Relaxed structures from a DFT study of an ordered monolayer of the amine C12H27N (R-NH2 → RNH2*, R = dodecyl) on bare W(110)

They can include metastable forms, forms that only their symmetry keeps from distorting, and reference structures, such as a clean host or a free molecule. Many lattices were held, and may come from another functional. Learned potentials proposed many of the starting structures, and made any amorphous part.

A slab (12 C, 27 H, 1 N and 12 W atoms), relaxed in rev-vdW-DF2 with the first 6 atoms held:
52
Lattice="0.9126 5.1624 0 -3.6504 2.5812 0 0 0 42" pbc="T T F"
W -1.825 1.291 1
W -2.738 3.872 1
W 0 3.872 1
W 0 0 3.235
W -0.913 2.581 3.235
W -1.825 5.162 3.235
W -2.737 3.876 5.48
W -0.001 3.872 5.501
W -0.917 6.45 5.48
W -3.634 2.594 7.641
W -0.919 2.568 7.642
W -1.839 5.168 7.785
N -1.68 5.123 10.103
H -0.755 4.685 10.22
H -1.583 6.116 10.352
H -2.825 3.432 10.463
H -0.011 2.371 10.751
C -2.697 4.434 10.919
C -2.379 4.306 12.407
H -1.394 3.814 12.533
H -2.656 7.676 12.593
H -2.287 5.304 12.879
H -0.787 1.412 13.009
C -3.458 3.485 13.117
C -3.178 3.226 14.597
H -2.198 2.719 14.701
H 0.188 4.009 14.719
H -3.075 4.19 15.131
H -0.674 5.479 15.182
C 0.303 4.963 15.272
C 0.587 4.663 16.743
H -2.088 6.726 16.832
H -0.619 2.867 16.852
H -0.21 0.453 17.298
H -1.474 4.338 17.323
C -0.5 3.818 17.41
C -0.219 3.509 18.88
H -1.423 1.714 18.982
H -2.897 5.567 18.968
H -2.285 3.184 19.439
H -0.1 4.458 19.438
C -1.311 2.665 19.539
C -1.054 2.356 21.015
H -0.077 1.845 21.121
H -1.33 5.714 21.073
H -2.21 7.171 21.533
H -0.962 3.304 21.582
C -1.237 6.657 21.645
C -0.987 6.342 23.119
H -0.041 5.79 23.253
H -1.796 5.728 23.545
H -1.83 2.104 23.716

A slab (12 C, 27 H, 1 N and 12 W atoms), relaxed in rev-vdW-DF2 with the first 6 atoms held:
52
Lattice="0.9126 5.1624 0 -3.6504 2.5812 0 0 0 42" pbc="T T F"
W -1.825 1.291 1
W -2.738 3.872 1
W 0 3.872 1
W 0 0 3.235
W -0.913 2.581 3.235
W -1.825 5.162 3.235
W -2.735 3.875 5.479
W 0 3.872 5.5
W -0.915 6.45 5.482
W -3.641 2.602 7.639
W -0.927 2.577 7.646
W -1.822 5.157 7.78
N -1.829 5.316 10.095
H -1.73 6.339 10.189
H -0.233 2.559 10.406
H -0.932 4.898 10.377
H -2.95 3.699 10.789
C -2.949 4.8 10.901
C -2.94 5.222 12.368
H -2.923 6.33 12.432
H -1.433 2.427 12.564
H -2.015 4.873 12.867
H -0.519 0.999 13.067
C -0.52 2.108 13.107
C -0.612 2.565 14.561
H -0.594 3.673 14.597
H -2.763 2.381 14.711
H 0.289 2.232 15.114
H -0.967 6.112 15.25
C -1.865 2.058 15.274
C -1.977 2.535 16.721
H -1.961 3.643 16.744
H 0.433 4.934 16.864
H -1.08 2.211 17.286
H -2.334 6.086 17.409
C -2.321 7.194 17.431
C -3.349 2.508 18.878
H -3.345 3.616 18.901
H -0.937 4.892 19.028
H -2.449 2.194 19.441
H -0.041 3.463 19.55
C -0.036 4.57 19.587
C -0.152 5.025 21.042
H -1.078 0.97 21.082
H -2.296 4.789 21.191
H 0.754 4.715 21.597
H -1.375 3.373 21.704
C -1.392 4.479 21.749
C -1.502 4.93 23.205
H -1.534 6.03 23.278
H -2.412 4.536 23.685
H -0.636 4.584 23.793

A slab (12 C, 27 H, 1 N and 12 W atoms), relaxed in rev-vdW-DF2 with the first 6 atoms held:
52
Lattice="0.9126 5.1624 0 -3.6504 2.5812 0 0 0 42" pbc="T T F"
W -1.825 1.291 1
W -2.738 3.872 1
W 0 3.872 1
W 0 0 3.235
W -0.913 2.581 3.235
W -1.825 5.162 3.235
W -2.737 3.876 5.48
W 0 3.872 5.501
W -0.917 6.45 5.48
W -3.635 2.593 7.641
W -0.92 2.567 7.642
W -1.84 5.168 7.785
N -1.688 5.127 10.102
H -0.769 4.675 10.225
H -1.574 6.121 10.345
H -2.859 3.456 10.475
H -0.023 2.411 10.744
C -2.718 4.461 10.921
C -2.406 4.343 12.41
H -1.426 3.844 12.544
H -3.62 2.568 12.601
H -2.306 5.345 12.873
H -0.815 1.478 13.026
C 0.158 0.956 13.126
C -3.208 3.268 14.604
H -2.231 2.755 14.7
H 0.149 4.058 14.717
H -3.096 4.229 15.143
H -0.705 5.529 15.192
C 0.27 5.008 15.276
C 0.556 4.696 16.744
H -0.664 2.909 16.838
H -2.122 6.753 16.826
H -0.233 0.48 17.305
H -1.503 4.381 17.335
C -0.533 3.851 17.407
C -0.242 3.521 18.872
H -2.922 5.574 18.944
H -1.454 1.731 18.959
H -2.304 3.199 19.445
H -0.112 4.463 19.44
C -1.332 2.674 19.529
C -1.063 2.343 20.998
H -1.317 5.687 21.035
H -0.079 1.84 21.089
H -2.211 7.125 21.524
H -0.976 3.282 21.581
C -1.231 6.621 21.621
C -0.968 6.287 23.088
H -0.007 5.759 23.21
H -1.759 5.643 23.505
H -1.834 2.04 23.701

A slab (24 C, 54 H, 2 N and 28 W atoms), relaxed in rev-vdW-DF2 with the first 14 atoms held:
108
Lattice="4.563 10.3248 0 -3.6504 2.5812 0 0 0 42" pbc="T T F"
W -1.825 1.291 1
W -2.738 3.872 1
W 0 3.872 1
W -0.913 6.453 1
W 1.825 6.453 1
W 0.913 9.034 1
W 3.65 9.034 1
W 0 0 3.235
W -0.913 2.581 3.235
W -1.825 5.162 3.235
W 0.913 5.162 3.235
W 0 7.744 3.235
W 2.738 7.744 3.235
W 1.825 10.325 3.235
W -2.739 3.872 5.475
W 0.001 3.874 5.48
W -0.911 6.457 5.501
W 1.822 6.451 5.481
W 0.915 9.039 5.482
W 3.649 9.031 5.507
W 2.735 11.612 5.488
W -3.63 2.621 7.647
W -1.845 5.132 7.641
W 2.736 7.732 7.65
W 0.027 7.771 7.638
W -0.914 2.584 7.659
W 0.904 5.159 7.776
W 1.829 10.331 7.81
N 1.069 5.17 10.072
H 1.899 5.774 10.133
N 1.956 10.55 10.127
H 2.242 11.539 10.128
H -2.104 5.7 10.205
H 0.271 5.728 10.4
H 2.788 10.01 10.396
H -0.106 10.346 10.477
H -0.866 3.42 10.78
C 1.217 3.935 10.884
H 0.948 8.169 11.018
C 0.832 10.311 11.068
C -0.082 3.536 11.559
H -1.648 6.66 11.649
H 0.251 1.405 11.662
C 0.947 8.973 11.783
H 0.794 11.126 11.819
H -0.415 4.353 12.231
H 2.497 6.168 12.262
H 1.922 8.918 12.307
C 0.069 2.246 12.361
H -2.05 1.88 12.613
C -0.182 8.757 12.792
H 0.115 6.613 12.935
H 0.971 2.31 13.002
C -1.141 1.946 13.241
H 3.711 10.131 13.381
H -0.233 9.622 13.483
C -0.036 7.476 13.614
H -1.313 2.8 13.925
H 1.495 4.562 13.899
C 3.576 10.994 14.064
H 0.883 7.535 14.226
H 1.466 10.661 14.404
C -1.239 7.203 14.518
H -0.054 0.728 14.658
H -0.938 5.065 14.672
C 2.398 10.721 14.996
H 2.704 8.585 15.142
H 2.257 5.485 15.195
C -1.106 5.927 15.348
H 0.422 2.995 15.594
H 2.264 11.585 15.677
C 2.56 9.448 15.824
H -0.201 5.992 15.981
C 1.326 3.069 16.229
H 0.449 9.104 16.151
H -2.038 3.513 16.412
H 3.489 9.513 16.422
C 1.377 9.168 16.75
H 1.154 3.937 16.895
H 1.666 7.03 16.888
C -2.191 4.386 17.077
H -0.659 1.464 17.361
H 1.234 10.031 17.43
C 1.539 7.892 17.574
H -1.276 4.455 17.696
H -0.573 7.592 17.936
C 0.254 1.548 17.981
H 2.477 7.948 18.158
H 1.481 12.324 18.2
C 0.368 7.621 18.518
H 0.092 2.429 18.633
H 0.629 5.479 18.598
C -3.255 2.88 18.85
H 2.84 10.292 19.107
H 0.262 8.468 19.223
C 0.513 6.32 19.308
H -2.348 2.971 19.479
H -1.615 6.008 19.686
C 3.744 10.363 19.741
H 1.451 6.352 19.892
H 0.378 10.791 19.962
C -0.664 6.045 20.243
H -0.981 0.913 20.397
C 3.873 9.101 20.593
H -0.546 5.084 20.771
H -0.758 6.835 21.006
H 2.969 8.929 21.199
H 1.08 11.751 21.282

A slab (24 C, 54 H, 2 N and 28 W atoms), relaxed in rev-vdW-DF2 with the first 14 atoms held:
108
Lattice="-9.1259 2.5812 0 -0.9126 -5.1624 0 0 0 42" pbc="T T F"
W -2.738 -3.872 1
W -9.126 -1.291 1
W -6.388 -1.291 1
W -3.65 -1.291 1
W -0.913 -1.291 1
W -7.301 1.291 1
W -4.563 1.291 1
W -7.301 -2.581 3.235
W -4.563 -2.581 3.235
W -1.825 -2.581 3.235
W -8.213 0 3.235
W -5.476 0 3.235
W -2.738 0 3.235
W 0 0 3.235
W -2.739 -3.866 5.487
W -9.139 -1.285 5.488
W -6.389 -1.291 5.48
W -3.651 -1.291 5.503
W -0.916 -1.293 5.485
W -7.288 1.287 5.487
W -4.563 1.284 5.488
W -7.307 -2.558 7.648
W -8.203 0.005 7.635
W -9.113 2.565 7.646
W -4.564 -2.58 7.651
W -2.716 0.004 7.653
W -1.852 -2.583 7.793
W -5.475 0.005 7.781
H -4.714 1.067 10.048
N -1.468 -2.685 10.088
H -0.863 -1.85 10.127
N -5.325 0.236 10.075
H -0.848 -3.497 10.216
H -4.736 -0.554 10.368
H -7.193 1.067 10.542
H -3.354 -2.059 10.743
H -7.516 -1.386 10.658
H -2.5 0.616 10.755
C -6.43 0.44 11.042
C -2.501 -2.632 11.152
C -7.037 -0.87 11.516
C -2.988 -3.998 11.62
H -6.229 -1.543 11.872
H -6.05 1.002 11.917
H -2.129 -4.599 11.982
H -2.104 -2.074 12.022
H -8.855 0.016 12.29
H -4.874 -3.241 12.358
H -9.124 -2.497 12.426
C -8.034 -0.636 12.649
H -4.124 -0.576 12.587
C -4.017 -3.829 12.744
C -8.619 -1.921 13.227
C -3.629 0.038 13.363
H -3.573 -3.208 13.547
H -7.541 -0.07 13.462
H -7.793 -2.568 13.583
H -2.778 -0.568 13.73
H -1.294 -3.607 14.031
H -0.626 -0.958 14.205
H -5.439 0.919 14.159
H -5.694 -1.582 14.318
C -9.587 -1.669 14.38
C -4.607 0.279 14.514
C -0.116 -0.366 14.991
C -5.183 -1.005 15.112
H -9.072 -1.086 15.168
H -4.103 0.863 15.309
H -8.408 1.579 15.348
H -4.355 -1.649 15.468
H -2.821 -4.621 15.795
H -6.986 -0.111 15.906
H -2.175 -1.966 15.973
H -7.256 -2.61 16.08
C -1.08 -0.105 16.146
C -6.157 -0.754 16.263
C -1.655 -1.381 16.757
H -1.474 -4.687 16.932
C -6.735 -2.033 16.868
H -0.823 -2.024 17.106
H -5.649 -0.169 17.055
H -5.906 -2.68 17.217
H -3.441 -0.474 17.575
H -8.525 -1.128 17.679
H -3.71 -2.977 17.765
C -2.609 -1.118 17.921
H -7.902 1.543 17.874
C -7.695 -1.773 18.029
C -3.176 -2.393 18.541
C -8.271 -3.045 18.649
H -2.082 -0.536 18.7
H -7.174 -1.188 18.812
H -2.341 -3.039 18.876
H -6.529 1.464 18.983
H -4.95 -1.493 19.388
H -0.909 -4.708 19.495
H -4.288 1.139 19.579
C -4.114 -2.137 19.721
H -9.409 0.515 19.702
C -9.204 -2.777 19.831
C -4.664 -3.424 20.333
C -8.856 1.108 20.449
H -3.575 -1.557 20.493
H -8.66 -2.198 20.6
H -3.848 -4.052 20.729
H -8.048 0.469 20.841
H -5.361 -3.22 21.16
H -0.418 -1.256 21.282

A slab (24 C, 54 H, 2 N and 28 W atoms), relaxed in rev-vdW-DF2 with the first 14 atoms held:
108
Lattice="0 7.7436 0 -6.3882 2.5812 0 0 0 42" pbc="T T F"
W -1.825 1.291 1
W -5.476 3.872 1
W -2.738 3.872 1
W 0 3.872 1
W -3.65 6.453 1
W -0.913 6.453 1
W -4.563 9.034 1
W 0 0 3.235
W -3.65 2.581 3.235
W -0.913 2.581 3.235
W -4.563 5.162 3.235
W -1.825 5.162 3.235
W -5.476 7.744 3.235
W -2.738 7.744 3.235
W -1.814 1.275 5.496
W -5.477 3.868 5.49
W -2.734 3.877 5.487
W -0.015 3.882 5.487
W -3.638 6.439 5.487
W -0.912 6.455 5.501
W -4.576 9.049 5.489
W -3.638 2.58 7.646
W -4.576 5.156 7.634
W -5.474 7.727 7.634
W -2.746 7.758 7.641
W -0.913 2.577 7.651
W -6.386 2.591 7.805
W -1.829 5.157 7.79
N -2.056 5.134 10.115
H -5.57 9.286 10.119
N -6.15 10.138 10.129
H -2.425 4.18 10.239
H -3.924 6.049 10.18
H -4.739 3.898 10.364
H -2.602 7.146 10.414
H -1.118 5.142 10.534
H -0.684 7.306 10.503
H -0.909 2.025 10.659
C -2.96 6.137 10.717
C -5.523 3.434 10.988
C -0.149 1.892 11.457
H -6.033 5.451 11.549
H -5.035 2.956 11.863
H -4.977 7.269 11.866
C -3.209 6.078 12.217
H -2.648 2.676 12.522
H -3.667 5.107 12.483
H -3.619 8.189 12.505
C -4.152 7.224 12.607
H -1.332 0.575 12.736
C -0.816 1.554 12.794
H -2.265 6.145 12.794
C -1.804 2.633 13.24
H -1.305 3.621 13.175
H -0.034 1.434 13.57
H -0.139 5.672 13.581
C -4.746 7.102 14.005
H -5.269 6.13 14.099
H -5.198 9.207 14.247
C -5.717 8.233 14.339
H -4.164 3.581 14.383
H -2.842 1.461 14.745
C -2.342 2.445 14.66
H -3.934 7.079 14.758
H -2.803 4.534 14.977
C -3.306 3.553 15.084
H -1.49 2.409 15.368
H -1.728 6.687 15.351
C -6.327 8.111 15.734
H -0.466 4.56 15.823
H -0.373 7.637 15.969
C -0.896 6.667 16.084
H -5.642 4.559 16.211
C -3.831 3.413 16.514
H -5.512 8.077 16.484
H -4.339 2.436 16.63
H -4.273 5.513 16.786
C -4.785 4.54 16.914
H -2.974 3.39 17.216
H -3.267 7.706 17.155
C -1.463 6.561 17.499
H -1.986 5.593 17.618
H -1.891 0.927 17.696
C -2.409 7.705 17.857
H -0.731 2.998 18.04
H -0.626 6.539 18.225
C -5.308 4.433 18.346
H -5.826 3.463 18.481
H -5.739 6.541 18.577
C -6.252 5.572 18.731
H -4.452 4.416 19.05
H -4.753 8.759 18.962
C -2.93 7.649 19.293
H -3.367 2.017 19.392
H -3.448 6.686 19.466
C -3.871 8.806 19.63
H -2.199 4.057 19.88
H -2.071 7.657 19.993
C -0.367 2.909 20.173
H -0.873 1.938 20.326
H -0.82 5.029 20.435
C -1.316 4.05 20.54
H -5.887 5.491 20.859
C -4.325 8.817 21.088
H -5.02 9.649 21.29
H -4.839 7.878 21.353
H -1.674 3.964 21.578
H -3.465 8.927 21.768

A slab (12 C, 27 H, 1 N and 16 W atoms), relaxed in rev-vdW-DF2 with the first 8 atoms held:
56
Lattice="-5.4756 0 0 -0.9126 -5.1624 0 0 0 42" pbc="T T F"
W -5.476 -3.872 1
W -2.738 -3.872 1
W -3.65 -1.291 1
W -0.913 -1.291 1
W -4.563 -2.581 3.235
W -1.825 -2.581 3.235
W -2.738 0 3.235
W 0 0 3.235
W -5.476 -3.869 5.481
W -2.754 -3.868 5.49
W -3.647 -1.293 5.485
W -0.899 -1.297 5.489
W -0.919 -5.15 7.635
W -1.83 -2.576 7.643
W -2.727 -0.005 7.661
W -4.558 -2.594 7.784
N -4.671 -2.361 10.076
H -5.364 -1.597 10.111
H -3.759 -1.942 10.303
H -3.806 -5.047 10.378
H -5.949 -3.898 10.693
C -5.032 -3.402 11.068
C -3.93 -4.424 11.291
H -2.956 -3.914 11.423
H -2.2 -1.894 11.907
H -5.275 -2.914 12.032
H -4.309 -0.61 12.394
C -3.315 -0.132 12.512
C -2.269 -1.214 12.779
H -1.269 -0.743 12.865
H -4.315 -4.65 13.409
H -1.569 -3.847 13.485
H -3.591 -2.441 13.973
C -2.571 -2.014 14.048
C -1.576 -3.137 14.333
H -0.552 -2.717 14.384
H -2.6 -1.322 14.912
H -5.484 -0.591 15.052
H -2.901 -4.297 15.594
C -1.869 -3.894 15.628
C -6.363 -5.035 15.894
H -5.331 -4.633 15.902
H -1.851 -3.187 16.479
H -4.782 -2.484 16.636
H -1.267 -1.014 17.205
C -0.234 -0.612 17.206
H -3.691 -1.354 17.443
C -4.725 -1.751 17.465
H -1.104 -5.057 18.047
H -4.001 -4.347 18.236
H -0.514 -2.866 18.814
C -4.959 -2.468 18.794
C -3.962 -3.599 19.044
H -2.931 -3.211 19.085
H -4.902 -1.731 19.617
H -4.161 -4.119 19.994

A slab (12 C, 27 H, 1 N and 16 W atoms), relaxed in rev-vdW-DF2 with the first 8 atoms held:
56
Lattice="5.4756 0 0 -1.8252 5.1624 0 0 0 42" pbc="T T F"
W 0.913 1.291 1
W 3.65 1.291 1
W 0 3.872 1
W 2.738 3.872 1
W 0 0 3.235
W 2.738 0 3.235
W -0.913 2.581 3.235
W 1.825 2.581 3.235
W 0.915 1.295 5.487
W 3.666 1.28 5.498
W -0.016 3.883 5.499
W 2.733 3.867 5.481
W 2.741 0.006 7.64
W -0.913 2.594 7.638
W 1.828 2.588 7.658
W 3.645 5.159 7.812
N 0.082 0.147 10.1
H 0.315 1.147 10.164
H -0.89 4.792 10.352
H 3.5 0.049 10.504
H 2.557 2.866 10.532
C 2.622 4.967 11.025
C 2.644 3.504 11.437
H 4.509 0.442 11.928
H 0.551 3.295 11.932
H 3.629 3.266 11.89
H 1.578 1.024 12.248
C 1.533 3.185 12.436
C 1.635 1.788 13.047
H 1.541 3.935 13.252
H 2.635 1.663 13.508
H -0.44 1.713 13.662
H -1.334 4.53 13.831
C 0.56 1.516 14.099
C 0.594 0.095 14.66
H 0.668 2.243 14.928
H -0.236 5.064 15.107
H 3.991 0.02 15.255
H 3.093 2.845 15.458
C 3.161 4.996 15.706
C 3.198 3.58 16.28
H 5.084 0.567 16.529
H 4.196 3.392 16.723
H 1.123 3.505 16.887
H 2.08 1.171 17.094
C 2.121 3.323 17.334
C 2.166 1.91 17.915
H 2.223 4.062 18.152
H 3.158 1.735 18.376
H 0.086 1.817 18.494
H -0.785 4.632 18.721
C 1.077 1.64 18.954
C 1.135 0.222 19.522
H 1.165 2.376 19.775
H 2.097 0.04 20.03
H 0.331 0.04 20.252

A slab (12 C, 27 H, 1 N and 16 W atoms), relaxed in rev-vdW-DF2 with the first 8 atoms held:
56
Lattice="3.6504 5.1624 0 -3.6504 2.5812 0 0 0 42" pbc="T T F"
W -1.825 1.291 1
W 0.913 1.291 1
W 0 3.872 1
W 2.738 3.872 1
W 0 0 3.235
W -0.913 2.581 3.235
W 1.825 2.581 3.235
W 0.913 5.162 3.235
W -1.825 1.291 5.482
W 0.913 1.291 5.483
W 0.001 3.873 5.504
W 2.736 3.869 5.487
W -0.924 2.563 7.642
W 0.937 5.189 7.643
W -3.647 2.581 7.662
W 1.819 2.576 7.794
N -1.686 5.231 10.097
H -0.837 5.81 10.156
H -1.133 3.217 10.335
H 1.187 3.245 10.409
H 0.05 0.792 10.651
C -1.572 4.024 10.956
C -2.914 3.566 11.503
H 1.23 6.64 11.718
H -0.88 4.228 11.797
H 0.283 1.799 12.103
C -2.763 2.312 12.362
H 2.463 4.265 12.36
H -1.96 2.473 13.11
C -0.391 7.072 13.097
H 0.233 5.028 13.451
H 2.885 5.351 13.684
H 1.403 2.605 13.956
C -0.195 5.873 14.025
C -1.477 5.416 14.72
H 0.566 6.125 14.79
H -0.886 3.355 15.02
H 1.763 3.672 15.317
H 0.313 0.94 15.588
C -1.281 4.197 15.621
C -2.556 3.755 16.339
H -0.499 4.422 16.373
H -1.961 1.698 16.657
H 0.696 2.019 16.931
H 2.878 4.486 17.227
C -2.355 2.545 17.251
H -1.572 2.778 17.999
C 0.021 7.27 17.975
H 0.597 5.204 18.235
H -0.354 0.364 18.593
H 1.778 2.795 18.835
C 0.21 6.034 18.855
C -1.071 5.593 19.562
H 0.995 6.241 19.605
H 2.207 3.797 20.24
H -0.908 4.683 20.162
